Crystal record: Cr2NiB2 (Immm)

The starting structure is a guess, made by putting other elements into another crystal's structure, and relaxing or resizing it with learned potentials.

Method
r2SCAN: meta-GGA DFT (our DFT code), gave the structure
HSE06: hybrid DFT (our DFT code), at the r2SCAN geometry
PBEsol: plane-wave DFT (our DFT code), relaxed for itself
MACE-MPA-0: machine-learned potential, relaxed for itself

Computing times, on virtual CPUs of a shared AMD EPYC server
Method | k-points | One run
r2SCAN (our DFT code) | 15×15×15 | 92 s on 1 CPU
r2SCAN (VASP) | 15×15×15 | not given
PBEsol (our DFT code) | 15×15×15 | 53 s on 1 CPU
r2SCAN (our DFT code, second run) | 15×15×15 | 50 s on 1 CPU
TM (VASP) | 15×15×15 | not given
HSE06 (our DFT code) | 14×14×14 | 54 s on 12 CPUs
HISS (our DFT code) | 14×14×14 | 50 s on 12 CPUs
MACE-MPA-0 | n/a | under 1 s on 1 CPU
One run is the wall time to compute the 5-atom cell from scratch, at fixed geometry with those k-points, plus any analysis of its bands, orbitals and charges, which differs between methods.

The properties listed below are for a state with no moment on Cr or Ni. HSE06 tends to make a metal's bands too wide and its moments too large, so a GGA is often nearer to measurement. The density of states is a broadened average over interpolated bands, and can be 20% or more from the value at the Fermi level itself.

Properties
Property | r2SCAN | HSE06 | PBEsol | MACE-MPA-0
Formation energy (eV/atom) | −0.287 | n/a | −0.435 | −0.358
Volume per atom (Å³) | 8.67 | n/a | 8.60 | 8.73
Bulk modulus (GPa) | n/a | n/a | 305 | 275
Density of states at E_F (states/eV per atom) | 0.53 | 0.31 | 0.57 | n/a
Shear modulus (GPa) | n/a | n/a | 188 | 169
Debye temperature from elasticity (K) | n/a | n/a | 828 | 788
Highest phonon at Γ (cm⁻¹) | n/a | n/a | 842 | 820

It has no band gap in r2SCAN, and the states at the Fermi level are mainly Cr d. It has none in HSE06 or HISS either.

Stability
At 0 K, PBEsol finds no imaginary vibration at the zone centre.

Structure
data_Cr2NiB2
_symmetry_space_group_name_H-M 'Immm'
_symmetry_Int_Tables_number 71
_cell_length_a 3.027
_cell_length_b 4.349
_cell_length_c 6.584
_cell_angle_alpha 90
_cell_angle_beta 90
_cell_angle_gamma 90
loop_
_atom_site_label
_atom_site_fract_x
_atom_site_fract_y
_atom_site_fract_z
B1 0 0.3008 0
Cr1 0 0 0.3022
Ni1 0.5 0 0